Relaxed crystal structures

Gd3NCl6 (P-1), relaxed in r2SCAN:
{"group": "P-1", "cell": {"a": 7.13, "b": 8.183, "c": 9.791, "alpha": 75.6, "beta": 70.98, "gamma": 65.33}, "sites": [["Gd", "2i", 0.2597, 0.0829, 0.1254], ["Gd", "2i", 0.2822, 0.0676, 0.7232], ["Gd", "2i", 0.4108, 0.4114, 0.8152], ["N", "2i", 0.408, 0.1308, 0.8789], ["Cl", "1a", 0, 0, 0], ["Cl", "1c", 0, 0.5, 0], ["Cl", "2i", 0.1653, 0.7618, 0.2886], ["Cl", "2i", 0.1764, 0.7795, 0.7042], ["Cl", "2i", 0.2859, 0.3938, 0.5916], ["Cl", "2i", 0.3017, 0.0818, 0.4096], ["Cl", "2i", 0.4685, 0.3217, 0.1044]]}

Gd2O2S (P-3m1), relaxed in r2SCAN:
{"group": "P-3m1", "cell": {"a": 3.854, "c": 6.67}, "sites": [["Gd", "2d", "1/3", "2/3", 0.2816], ["O", "2d", "1/3", "2/3", 0.6288], ["S", "1a", 0, 0, 0]]}

GdMoO4Cl (C2/m), relaxed in r2SCAN:
{"group": "C2/m", "cell": {"a": 10.321, "b": 7.327, "c": 6.891, "beta": 107.05}, "sites": [["Gd", "4i", 0.2225, 0, 0.113], ["Mo", "4i", 0.3627, 0, 0.7324], ["O", "4i", 0.2951, 0, 0.4693], ["O", "4i", 0.4602, 0, 0.203], ["O", "8j", 0.1978, 0.3124, 0.1526], ["Cl", "4i", 0.0105, 0, 0.7632]]}

Gd(SO4)F (P21/c), relaxed in r2SCAN:
{"group": "P2_1/c", "cell": {"a": 4.427, "b": 12.446, "c": 6.696, "beta": 111.32}, "sites": [["Gd", "4e", 0.1698, 0.0679, 0.303], ["S", "4e", 0.4146, 0.1464, 0.8849], ["O", "4e", 0.1911, 0.0697, 0.9396], ["O", "4e", 0.2936, 0.6586, 0.4246], ["O", "4e", 0.2517, 0.2505, 0.3206], ["O", "4e", 0.4888, 0.0997, 0.7054], ["F", "4e", 0.2235, 0.5732, 1.048]]}
